Relaxed structures from a DFT study of interstitial Cu at the I3 (T2) stacking fault on (0001) in Ge (P63/mmc)

They can include metastable forms, forms that only their symmetry keeps from distorting, and reference structures, such as a clean host or a free molecule. Many lattices were held, and may come from another functional. Learned potentials proposed many of the starting structures, and made any amorphous part.

A periodic cell with the fault and a point defect at one site (1 Cu and 192 Ge atoms, charge +1), relaxed in r2SCAN:
193
Lattice="11.9986 -6.9274 0 0 13.8548 0 0 0 26.3789" pbc="T T T"
Ge 6 -3.465 0.018
Ge 10 -3.465 0.02
Ge 4 -0.001 0.02
Ge 8 -0.001 0.018
Ge 2 3.463 0.018
Ge 6 3.463 0.018
Ge 9.999 3.463 0.02
Ge 0 6.926 0.02
Ge 4 6.927 0.02
Ge 8 6.926 0.02
Ge 2 10.39 0.018
Ge 0 13.853 0.018
Ge 6.003 -3.466 2.488
Ge 10.001 -3.465 2.491
Ge 4.001 -0.001 2.491
Ge 8.003 -0.001 2.488
Ge 2 3.466 2.488
Ge 6.001 3.466 2.488
Ge 10 3.463 2.491
Ge 0.001 6.927 2.491
Ge 4.001 6.928 2.491
Ge 8 6.927 2.491
Ge 11.997 6.926 2.488
Ge 1.999 10.389 2.488
Ge 9.998 -5.774 3.319
Ge 8 -2.31 3.317
Ge 1.997 1.155 3.311
Ge 6.002 1.155 3.312
Ge 10 1.154 3.319
Ge 0 4.618 3.319
Ge 4 4.618 3.317
Ge 8 4.618 3.319
Ge 2 8.081 3.319
Ge 6 8.08 3.319
Ge 0 11.545 3.318
Ge 4 11.541 3.311
Ge 9.997 -5.773 5.79
Ge 8.003 -2.31 5.787
Ge 1.983 1.165 5.783
Ge 6.016 1.164 5.784
Ge 10.002 1.155 5.79
Ge 0 4.62 5.79
Ge 4 4.621 5.787
Ge 8.001 4.619 5.79
Ge 1.999 8.08 5.79
Ge 6.001 8.08 5.79
Ge -0.001 11.545 5.788
Ge 4 11.525 5.782
Ge 3.999 -0.001 6.545
Ge 6.007 -3.465 6.62
Ge 10.002 -3.464 6.62
Ge 8.006 -0.003 6.62
Ge 2.002 3.47 6.62
Ge 6 3.47 6.62
Ge 10 3.464 6.62
Ge 0.001 6.928 6.621
Ge 4.001 6.93 6.62
Ge 8 6.928 6.622
Ge 11.995 6.925 6.621
Ge 1.996 10.389 6.621
Ge 4.003 0.003 9.02
Ge 6.019 -3.466 9.094
Ge 10.006 -3.465 9.092
Ge 8.012 -0.01 9.093
Ge 2.007 3.483 9.093
Ge 5.997 3.482 9.093
Ge 9.995 3.462 9.092
Ge 0.001 6.929 9.094
Ge 4.001 6.936 9.092
Ge 8 6.929 9.094
Ge 11.989 6.917 9.095
Ge 1.986 10.389 9.095
Ge 9.996 -5.771 9.925
Ge 8.01 -2.312 9.925
Ge 1.982 1.168 9.912
Ge 6.015 1.165 9.908
Ge 10.001 1.156 9.925
Ge -0.001 4.62 9.925
Ge 4.001 4.63 9.925
Ge 8.002 4.621 9.925
Ge 11.991 4.614 9.925
Ge 1.999 8.081 9.925
Ge 6 8.081 9.925
Ge 4.002 11.525 9.912
Cu 3.94 -0.035 11.533
Ge 8.013 -2.314 12.373
Ge 1.941 1.195 12.409
Ge 6.032 1.175 12.396
Ge 10.006 1.151 12.376
Ge -0.001 4.632 12.376
Ge 4.001 4.635 12.373
Ge 7.999 4.628 12.376
Ge 11.989 4.614 12.372
Ge 1.983 8.073 12.375
Ge 6.01 8.075 12.376
Ge 9.981 8.073 12.375
Ge 4.003 11.476 12.409
Ge 7.994 -4.616 13.219
Ge 11.937 -4.588 13.239
Ge 6.016 -1.17 13.23
Ge 9.998 -1.152 13.219
Ge 3.994 2.334 13.23
Ge 8.034 2.33 13.232
Ge 11.996 2.311 13.219
Ge 1.998 5.77 13.219
Ge 6.001 5.772 13.219
Ge 9.998 5.771 13.219
Ge 3.994 9.169 13.239
Ge 1.982 12.691 13.231
Ge 7.997 -4.618 15.695
Ge 11.994 -4.616 15.712
Ge 2.003 -1.152 15.709
Ge 5.997 -1.153 15.709
Ge 9.998 -1.154 15.694
Ge 3.999 2.307 15.709
Ge 7.999 2.31 15.707
Ge 1.998 5.772 15.694
Ge 5.999 5.773 15.694
Ge 9.998 5.773 15.694
Ge -0.001 9.237 15.694
Ge 3.998 9.233 15.712
Ge 4 -2.309 16.528
Ge 8.002 -2.31 16.522
Ge 1.999 1.157 16.528
Ge 6 1.156 16.528
Ge 10.002 1.154 16.524
Ge -0.001 4.624 16.525
Ge 4 4.623 16.522
Ge 7.999 4.622 16.523
Ge 11.997 4.618 16.521
Ge 1.995 8.08 16.526
Ge 6.003 8.08 16.525
Ge 9.994 8.08 16.525
Ge 7.997 -2.31 18.975
Ge 11.996 -2.309 18.977
Ge 1.996 1.155 18.98
Ge 5.998 1.154 18.98
Ge 9.997 1.153 18.975
Ge 3.998 4.617 18.975
Ge 7.997 4.617 18.975
Ge 11.997 4.617 18.974
Ge 1.996 8.08 18.977
Ge 5.998 8.08 18.977
Ge 9.995 8.08 18.977
Ge 3.998 11.543 18.98
Ge 6 -3.465 19.801
Ge 9.998 -3.465 19.799
Ge 3.998 -0.001 19.8
Ge 7.999 -0.001 19.8
Ge 11.997 -0.001 19.802
Ge 1.999 3.465 19.8
Ge 5.998 3.464 19.8
Ge 9.998 3.463 19.798
Ge 3.998 6.927 19.799
Ge 7.998 6.926 19.801
Ge 11.996 6.926 19.8
Ge 1.997 10.389 19.8
Ge 6 -3.465 22.273
Ge 9.999 -3.465 22.272
Ge 0 -0.001 22.273
Ge 3.999 -0.001 22.272
Ge 7.999 -0.001 22.273
Ge 2 3.463 22.273
Ge 5.999 3.463 22.273
Ge 9.999 3.463 22.271
Ge 0 6.927 22.274
Ge 3.999 6.927 22.272
Ge 7.999 6.926 22.273
Ge 2 10.39 22.273
Ge 7.999 -2.311 23.1
Ge 11.997 -2.311 23.1
Ge 1.999 1.153 23.1
Ge 5.998 1.153 23.1
Ge 9.998 1.154 23.1
Ge 3.999 4.617 23.1
Ge 7.999 4.617 23.1
Ge 11.997 4.617 23.1
Ge 1.999 8.08 23.1
Ge 5.998 8.08 23.1
Ge 9.998 8.081 23.1
Ge 3.999 11.544 23.1
Ge 7.999 -2.311 25.571
Ge 1.999 1.153 25.571
Ge 5.999 1.153 25.571
Ge 9.999 1.153 25.571
Ge -0.001 4.617 25.571
Ge 3.999 4.617 25.57
Ge 7.999 4.617 25.571
Ge 11.997 4.616 25.57
Ge 1.999 8.08 25.57
Ge 5.999 8.08 25.57
Ge 9.998 8.081 25.57
Ge 3.999 11.544 25.571

A periodic cell with the fault and a point defect at one site (1 Cu and 192 Ge atoms, charge +1), relaxed in r2SCAN:
193
Lattice="11.9986 -6.9274 0 0 13.8548 0 0 0 26.3789" pbc="T T T"
Ge 5.999 -3.463 0.029
Ge 9.999 -3.464 0.028
Ge 3.999 -0.002 0.029
Ge 8.001 -0.001 0.029
Ge 1.999 3.464 0.029
Ge 6 3.464 0.029
Ge 9.998 3.464 0.029
Ge 0 6.927 0.03
Ge 3.999 6.929 0.029
Ge 7.999 6.927 0.029
Ge 11.997 6.926 0.029
Ge 1.999 10.391 0.029
Ge 5.998 -3.464 2.5
Ge 9.998 -3.465 2.499
Ge 3.998 -0.001 2.499
Ge 7.999 -0.001 2.5
Ge 1.998 3.463 2.499
Ge 5.998 3.463 2.5
Ge 9.997 3.463 2.499
Ge -0.001 6.927 2.5
Ge 3.998 6.928 2.499
Ge 7.998 6.927 2.499
Ge 11.997 6.926 2.5
Ge 1.998 10.391 2.499
Ge 7.997 -2.311 3.326
Ge 11.996 -2.31 3.327
Ge 1.997 1.153 3.326
Ge 5.998 1.153 3.326
Ge 9.997 1.154 3.327
Ge 3.997 4.618 3.326
Ge 7.997 4.617 3.327
Ge 11.996 4.617 3.327
Ge 1.997 8.081 3.327
Ge 5.997 8.081 3.327
Ge 9.996 8.081 3.327
Ge 3.997 11.544 3.327
Ge 7.997 -2.311 5.797
Ge 11.996 -2.31 5.798
Ge 1.997 1.153 5.796
Ge 5.998 1.153 5.797
Ge 9.997 1.154 5.797
Ge 3.997 4.618 5.796
Ge 7.997 4.618 5.798
Ge 11.996 4.616 5.797
Ge 1.997 8.081 5.797
Ge 5.998 8.081 5.797
Ge 9.996 8.081 5.797
Ge 3.997 11.544 5.798
Ge 5.998 -3.464 6.626
Ge 9.997 -3.464 6.626
Ge 3.998 -0.001 6.624
Ge 7.999 -0.001 6.623
Ge 11.997 0 6.626
Ge 1.999 3.463 6.624
Ge 5.998 3.463 6.623
Ge 9.997 3.463 6.626
Ge 3.998 6.928 6.623
Ge 7.998 6.927 6.626
Ge 11.996 6.926 6.623
Ge 1.998 10.39 6.626
Ge 9.997 -3.465 9.098
Ge 3.998 -0.003 9.097
Ge 8.001 -0.004 9.094
Ge 11.996 0 9.099
Ge 1.997 3.464 9.096
Ge 5.999 3.464 9.097
Ge 9.998 3.462 9.099
Ge 3.998 6.932 9.094
Ge 7.998 6.927 9.099
Ge 11.993 6.924 9.095
Ge 1.997 10.39 9.098
Ge 5.999 10.389 9.099
Ge 7.997 -2.311 9.923
Ge 11.995 -2.31 9.921
Ge 1.995 1.151 9.914
Ge 6 1.151 9.913
Ge 9.996 1.153 9.924
Ge 3.997 4.621 9.913
Ge 7.997 4.618 9.922
Ge 11.996 4.616 9.924
Ge 1.997 8.08 9.924
Ge 5.997 8.08 9.924
Ge 9.996 8.081 9.923
Ge 3.997 11.542 9.921
Ge 8 -2.311 12.375
Ge 11.996 -2.308 12.372
Ge 1.983 1.144 12.366
Ge 6.019 1.143 12.365
Ge 10 1.154 12.376
Ge 4 4.64 12.365
Ge 8.001 4.619 12.373
Ge 11.997 4.617 12.376
Ge 1.999 8.083 12.376
Ge 6 8.084 12.376
Ge 9.998 8.081 12.375
Ge 3.999 11.542 12.372
Ge 4.001 2.31 13.114
Ge 7.999 -4.619 13.203
Ge 11.994 -4.615 13.201
Ge 5.997 -1.162 13.202
Ge 9.997 -1.155 13.202
Ge 8.003 2.312 13.203
Ge 1.993 5.774 13.202
Ge 6.004 5.774 13.203
Ge 9.999 5.773 13.202
Ge -0.001 9.236 13.203
Ge 3.999 9.234 13.202
Ge 2 12.693 13.201
Ge 3.996 2.306 15.591
Ge 7.999 -4.619 15.678
Ge 11.987 -4.608 15.678
Ge 5.992 -1.174 15.679
Ge 9.992 -1.152 15.677
Ge 8.009 2.32 15.68
Ge 1.981 5.775 15.679
Ge 6.014 5.775 15.68
Ge 10.004 5.775 15.677
Ge -0.001 9.236 15.679
Ge 3.998 9.228 15.677
Ge 2.003 12.683 15.678
Ge 8.001 -2.311 16.51
Ge 11.989 -2.306 16.511
Ge 1.986 1.146 16.492
Ge 6.016 1.142 16.495
Ge 10.001 1.154 16.51
Ge 3.998 4.637 16.495
Ge 8.008 4.623 16.511
Ge 11.997 4.617 16.51
Ge 1.999 8.083 16.51
Ge 6.001 8.084 16.51
Ge 9.997 8.081 16.51
Ge 3.998 11.534 16.511
Cu 4.063 2.343 18.083
Ge 9.992 -5.768 18.961
Ge 8 -2.323 18.96
Ge 11.985 -2.304 18.958
Ge 1.97 1.137 18.982
Ge 6.056 1.117 18.994
Ge 10.016 1.164 18.96
Ge 8.01 4.624 18.958
Ge 3.996 4.683 18.994
Ge 1.99 8.089 18.96
Ge 6.016 8.091 18.96
Ge 0.001 11.537 18.961
Ge 3.998 11.53 18.958
Ge 6.001 -3.46 19.803
Ge 10 -3.466 19.803
Ge 4.006 -0.023 19.815
Ge 8.059 -0.029 19.821
Ge 1.983 3.479 19.815
Ge 6.018 3.473 19.816
Ge 10 3.466 19.804
Ge 0.004 6.926 19.804
Ge 8.002 6.927 19.804
Ge 11.965 6.908 19.814
Ge 4.005 6.992 19.821
Ge 1.998 10.392 19.803
Ge 6 -3.463 22.276
Ge 10 -3.465 22.275
Ge -0.001 -0.001 22.286
Ge 4 0.002 22.29
Ge 8.004 -0.002 22.291
Ge 2.002 3.462 22.29
Ge 5.996 3.461 22.291
Ge 9.999 3.463 22.275
Ge 0.002 6.927 22.276
Ge 4.001 6.931 22.291
Ge 7.999 6.927 22.275
Ge 1.999 10.392 22.275
Ge 9.996 -5.772 23.108
Ge 7.999 -2.314 23.11
Ge 11.996 -2.309 23.107
Ge 1.998 1.153 23.113
Ge 6 1.152 23.113
Ge 10.003 1.156 23.11
Ge 3.998 4.619 23.113
Ge 8.001 4.619 23.107
Ge 1.996 8.084 23.11
Ge 6.003 8.084 23.11
Ge -0.001 11.542 23.108
Ge 3.998 11.541 23.107
Ge 7.998 -2.311 25.58
Ge 11.997 -2.31 25.579
Ge 1.998 1.153 25.583
Ge 5.999 1.153 25.583
Ge 9.999 1.155 25.581
Ge 3.998 4.619 25.583
Ge 7.998 4.618 25.578
Ge 11.997 4.617 25.579
Ge 1.998 8.082 25.58
Ge 5.999 8.082 25.581
Ge 9.997 8.081 25.579
Ge 3.998 11.544 25.579

A periodic cell with the fault and a point defect at one site (1 Cu and 192 Ge atoms, charge +1), relaxed in r2SCAN:
193
Lattice="11.9986 -6.9274 0 0 13.8548 0 0 0 26.3789" pbc="T T T"
Ge 9.997 -3.465 0.018
Ge 3.997 0 0.02
Ge 7.997 -0.002 0.017
Ge 11.997 0 0.018
Ge 1.996 3.464 0.016
Ge 5.997 3.464 0.016
Ge 9.995 3.462 0.017
Ge 3.997 6.927 0.017
Ge 7.996 6.927 0.018
Ge 11.995 6.925 0.016
Ge 1.998 10.39 0.018
Ge 5.996 10.389 0.018
Ge 9.999 -3.464 2.487
Ge 3.999 0.002 2.492
Ge 8.001 -0.003 2.487
Ge 1.997 3.467 2.485
Ge 6 3.467 2.485
Ge 9.997 3.463 2.487
Ge 0 6.93 2.488
Ge 3.999 6.928 2.487
Ge 7.998 6.929 2.488
Ge 11.994 6.925 2.486
Ge 2 10.39 2.488
Ge 5.998 10.389 2.488
Ge 9.997 -5.773 3.316
Ge 7.997 -2.312 3.314
Ge 11.996 -2.307 3.315
Ge 1.992 1.157 3.309
Ge 6.003 1.157 3.309
Ge 9.998 1.154 3.316
Ge 3.998 4.618 3.312
Ge 7.999 4.62 3.316
Ge 11.997 4.615 3.314
Ge 2 8.081 3.318
Ge 5.996 8.08 3.318
Ge 3.998 11.545 3.316
Ge 9.996 -5.77 5.786
Ge 8 -2.315 5.784
Ge 11.994 -2.3 5.785
Ge 1.981 1.17 5.779
Ge 6.018 1.17 5.78
Ge 10.001 1.157 5.787
Ge 3.999 4.623 5.782
Ge 8.004 4.627 5.786
Ge 2.004 8.082 5.789
Ge 5.997 8.082 5.789
Ge -0.001 11.539 5.783
Ge 4 11.54 5.788
Ge 6.003 -3.464 6.62
Ge 10.003 -3.462 6.619
Ge 4 0.021 6.55
Ge 8.006 -0.007 6.61
Ge 1.998 3.477 6.611
Ge 6.004 3.477 6.611
Ge 9.998 3.464 6.619
Ge 0.003 6.934 6.619
Ge 4.001 6.927 6.624
Ge 8 6.934 6.62
Ge 11.994 6.92 6.609
Ge 1.999 10.391 6.621
Ge 4 -0.054 9.013
Ge 10.007 -3.473 9.092
Ge 8.05 -0.059 9.082
Ge 1.987 3.476 9.083
Ge 6.014 3.476 9.083
Ge 9.994 3.453 9.092
Ge 0.004 6.931 9.091
Ge 4.001 6.91 9.098
Ge 7.998 6.93 9.091
Ge 11.949 6.869 9.081
Ge 2.002 10.371 9.092
Ge 6 10.37 9.092
Ge 8 -2.349 9.938
Ge 11.991 -2.3 9.923
Ge 1.913 1.154 9.876
Ge 6.085 1.154 9.877
Ge 10.005 1.151 9.93
Ge 4 4.596 9.933
Ge 8.009 4.626 9.923
Ge 2.005 8.068 9.93
Ge 5.996 8.067 9.93
Ge 9.992 8.08 9.93
Ge 0.001 11.506 9.938
Ge 4 11.52 9.923
Cu 3.999 1.141 11.157
Ge 9.994 -5.769 12.381
Ge 4.001 -2.289 12.379
Ge 8.01 -2.318 12.389
Ge 1.913 1.153 12.434
Ge 6.088 1.154 12.435
Ge 10.007 1.158 12.381
Ge 4.001 4.641 12.389
Ge 11.991 4.609 12.388
Ge 0.002 4.659 12.373
Ge 8.001 4.658 12.373
Ge 2.007 8.097 12.381
Ge 5.997 8.095 12.381
Ge 11.948 -4.558 13.23
Ge 6.014 -1.168 13.23
Ge 9.993 -1.144 13.22
Ge 8.05 2.368 13.23
Ge 2.003 5.793 13.219
Ge 5.999 5.792 13.219
Ge 10.006 5.783 13.22
Ge 0.004 9.233 13.221
Ge 7.997 9.234 13.221
Ge 4.001 9.253 13.213
Ge 1.986 12.686 13.229
Ge 4 2.359 13.297
Ge 11.993 -4.61 15.706
Ge 6.002 -1.167 15.705
Ge 9.996 -1.155 15.696
Ge 8.004 2.317 15.706
Ge 1.998 5.774 15.695
Ge 6.001 5.773 15.694
Ge 10.001 5.773 15.696
Ge 0.001 9.231 15.696
Ge 4 9.238 15.691
Ge 7.998 9.231 15.696
Ge 1.996 12.688 15.705
Ge 3.999 2.289 15.764
Ge 8.004 -2.317 16.526
Ge 1.982 1.14 16.532
Ge 6.017 1.14 16.532
Ge 10.001 1.153 16.525
Ge 0 4.626 16.528
Ge 4 4.625 16.523
Ge 8.001 4.625 16.528
Ge 11.994 4.611 16.526
Ge 2.003 8.083 16.521
Ge 5.997 8.082 16.521
Ge 9.997 8.08 16.524
Ge 4 11.541 16.528
Ge 7.998 -2.313 18.977
Ge 11.995 -2.307 18.978
Ge 1.991 1.151 18.983
Ge 6.002 1.151 18.983
Ge 9.996 1.153 18.976
Ge 3.997 4.616 18.977
Ge 7.997 4.62 18.978
Ge 11.995 4.614 18.977
Ge 1.999 8.081 18.973
Ge 5.995 8.081 18.973
Ge 9.996 8.081 18.976
Ge 3.997 11.543 18.979
Ge 9.998 -3.465 19.801
Ge 3.998 -0.001 19.799
Ge 8.001 -0.005 19.804
Ge 1.996 3.463 19.799
Ge 5.999 3.463 19.799
Ge 9.996 3.462 19.801
Ge -0.001 6.93 19.799
Ge 3.998 6.927 19.799
Ge 7.996 6.93 19.799
Ge 11.992 6.922 19.803
Ge 1.998 10.389 19.8
Ge 5.998 10.389 19.8
Ge 9.997 -3.465 22.272
Ge 3.997 0 22.271
Ge 7.998 -0.002 22.275
Ge 11.997 0.001 22.272
Ge 1.997 3.463 22.271
Ge 5.997 3.463 22.272
Ge 9.996 3.462 22.272
Ge 3.997 6.926 22.271
Ge 7.997 6.928 22.271
Ge 11.995 6.925 22.275
Ge 1.998 10.39 22.272
Ge 5.997 10.39 22.272
Ge 7.996 -2.312 23.101
Ge 11.995 -2.309 23.098
Ge 1.996 1.153 23.099
Ge 5.996 1.153 23.1
Ge 9.996 1.153 23.1
Ge 3.996 4.617 23.098
Ge 7.996 4.618 23.098
Ge 11.995 4.615 23.1
Ge 1.997 8.081 23.099
Ge 5.996 8.081 23.099
Ge 9.995 8.081 23.1
Ge 3.997 11.545 23.099
Ge 7.995 -2.312 25.571
Ge 11.994 -2.309 25.568
Ge 1.996 1.153 25.57
Ge 5.996 1.153 25.57
Ge 9.996 1.153 25.57
Ge 3.996 4.617 25.568
Ge 7.996 4.618 25.568
Ge 11.995 4.615 25.57
Ge 1.997 8.08 25.569
Ge 5.995 8.08 25.569
Ge 9.995 8.081 25.57
Ge 3.996 11.544 25.57

A periodic cell with the fault and a point defect at one site (1 Cu and 192 Ge atoms, charge +1), relaxed in r2SCAN:
193
Lattice="11.9986 -6.9274 0 0 13.8548 0 0 0 26.3789" pbc="T T T"
Ge 5.999 -3.463 0.025
Ge 9.999 -3.463 0.027
Ge 0.001 0.001 0.025
Ge 4 0.001 0.027
Ge 7.999 0.001 0.025
Ge 2 3.464 0.025
Ge 6 3.464 0.025
Ge 9.999 3.464 0.027
Ge 0 6.928 0.029
Ge 4 6.928 0.027
Ge 8 6.928 0.029
Ge 2.001 10.392 0.025
Ge 5.999 -3.462 2.496
Ge 9.999 -3.463 2.497
Ge 0.001 0.001 2.496
Ge 4 0.001 2.497
Ge 7.999 0.001 2.495
Ge 2 3.464 2.495
Ge 5.999 3.464 2.495
Ge 9.999 3.465 2.497
Ge 0 6.928 2.498
Ge 4 6.928 2.497
Ge 7.999 6.928 2.498
Ge 2 10.393 2.495
Ge 9.999 -5.773 3.323
Ge 3.999 -2.308 3.324
Ge 7.998 -2.308 3.324
Ge 1.999 1.155 3.324
Ge 5.998 1.155 3.324
Ge 9.997 1.155 3.323
Ge 0 4.618 3.323
Ge 3.999 4.618 3.324
Ge 7.998 4.618 3.323
Ge 1.999 8.083 3.323
Ge 5.998 8.083 3.323
Ge 0 11.546 3.324
Ge 9.999 -5.773 5.793
Ge 3.999 -2.309 5.794
Ge 7.999 -2.309 5.794
Ge 1.999 1.155 5.794
Ge 5.999 1.155 5.794
Ge 9.997 1.154 5.792
Ge 0 4.618 5.793
Ge 3.999 4.618 5.794
Ge 7.998 4.618 5.792
Ge 2 8.083 5.792
Ge 5.999 8.083 5.792
Ge 0 11.546 5.794
Ge 6 -3.463 6.622
Ge 10 -3.463 6.619
Ge 0.001 0.001 6.622
Ge 4 0.001 6.622
Ge 7.999 0.001 6.622
Ge 2 3.464 6.622
Ge 6 3.464 6.622
Ge 9.998 3.464 6.619
Ge 0 6.928 6.616
Ge 4 6.929 6.619
Ge 8 6.928 6.617
Ge 2.001 10.392 6.622
Ge 5.999 -3.465 9.095
Ge 10.002 -3.466 9.091
Ge -0.001 0 9.095
Ge 3.999 0 9.094
Ge 7.999 0 9.095
Ge 1.999 3.464 9.095
Ge 5.999 3.464 9.095
Ge 9.995 3.461 9.091
Ge 0 6.927 9.087
Ge 3.999 6.93 9.091
Ge 7.999 6.927 9.087
Ge 1.999 10.39 9.095
Ge 3.998 -2.309 9.919
Ge 8.001 -2.312 9.912
Ge 1.999 1.153 9.919
Ge 5.997 1.153 9.919
Ge 10 1.152 9.916
Ge -0.001 4.62 9.916
Ge 3.998 4.621 9.912
Ge 7.998 4.62 9.916
Ge 11.994 4.615 9.912
Ge 1.996 8.079 9.915
Ge 6.001 8.08 9.915
Ge 9.995 8.08 9.915
Ge 4 -2.309 12.372
Ge 8.011 -2.316 12.361
Ge 10.005 1.15 12.367
Ge 2.001 1.154 12.373
Ge 5.999 1.154 12.373
Ge 0.001 4.625 12.367
Ge 4 4.631 12.361
Ge 7.999 4.625 12.367
Ge 11.987 4.611 12.361
Ge 1.993 8.078 12.366
Ge 6.006 8.078 12.366
Ge 9.993 8.077 12.366
Ge 7.999 -4.619 13.201
Ge 11.993 -4.616 13.172
Ge 6.011 -1.163 13.183
Ge 9.998 -1.156 13.201
Ge 3.999 2.322 13.183
Ge 8.004 2.311 13.172
Ge 2 5.772 13.201
Ge 5.998 5.772 13.201
Ge 9.998 5.771 13.201
Ge -0.001 9.236 13.201
Ge 3.999 9.229 13.171
Ge 1.987 12.692 13.183
Ge 11.945 -4.59 15.639
Ge 8.048 2.336 15.639
Ge 3.997 9.175 15.639
Ge 6.081 -1.206 15.658
Ge 10.006 -1.151 15.679
Ge 3.998 2.404 15.658
Ge 1.993 5.774 15.678
Ge 6.007 5.776 15.679
Ge 9.992 5.776 15.678
Ge 0 9.228 15.678
Ge 7.997 9.228 15.678
Ge 1.917 12.652 15.657
Cu 3.997 -0.002 16.113
Ge 1.913 1.205 16.539
Ge 6.084 1.201 16.538
Ge 10.005 1.15 16.521
Ge 0.001 4.624 16.522
Ge 7.999 4.624 16.521
Ge 1.992 8.077 16.521
Ge 6.006 8.079 16.521
Ge 9.991 8.077 16.521
Ge 4 11.444 16.538
Ge 8.051 -2.338 16.558
Ge 11.949 4.589 16.558
Ge 4.001 4.676 16.558
Ge 9.995 -5.772 18.974
Ge 7.999 -2.311 19.002
Ge 11.995 -2.31 18.974
Ge 1.986 1.161 18.992
Ge 6.011 1.16 18.992
Ge 10 1.156 18.974
Ge 3.999 4.618 19.002
Ge 8.001 4.618 18.974
Ge 11.997 4.616 19.002
Ge 1.999 8.077 18.974
Ge 5.997 8.077 18.974
Ge 3.998 11.529 18.992
Ge 10.003 -3.467 19.811
Ge 3.999 -0.001 19.786
Ge 8.008 0.001 19.814
Ge 1.993 3.47 19.814
Ge 6.006 3.47 19.813
Ge 9.994 3.46 19.81
Ge -0.001 6.926 19.801
Ge 3.999 6.932 19.81
Ge 7.998 6.927 19.801
Ge 11.988 6.929 19.814
Ge 1.996 10.381 19.814
Ge 6.002 10.381 19.814
Ge 11.996 -6.927 22.285
Ge 6.001 -3.466 22.285
Ge 10.002 -3.465 22.282
Ge 4 0 22.268
Ge 8.002 0 22.285
Ge 1.999 3.466 22.285
Ge 6.001 3.466 22.285
Ge 9.997 3.462 22.282
Ge 0 6.927 22.276
Ge 4 6.93 22.282
Ge 7.999 6.927 22.276
Ge 1.999 10.388 22.285
Ge 3.999 -2.309 23.104
Ge 8.001 -2.311 23.109
Ge 11.997 -2.308 23.11
Ge 2 1.154 23.104
Ge 5.998 1.154 23.104
Ge 10.001 1.154 23.11
Ge 3.999 4.62 23.108
Ge 8 4.62 23.11
Ge 11.997 4.617 23.108
Ge 1.998 8.079 23.11
Ge 6 8.079 23.11
Ge 9.996 8.081 23.11
Ge 9.998 -5.773 25.58
Ge 3.999 -2.308 25.576
Ge 7.999 -2.309 25.579
Ge 2.001 1.154 25.576
Ge 5.997 1.154 25.576
Ge 9.999 1.155 25.58
Ge -0.001 4.619 25.58
Ge 3.999 4.619 25.579
Ge 7.999 4.619 25.58
Ge 1.999 8.081 25.58
Ge 5.999 8.081 25.58
Ge -0.001 11.546 25.579
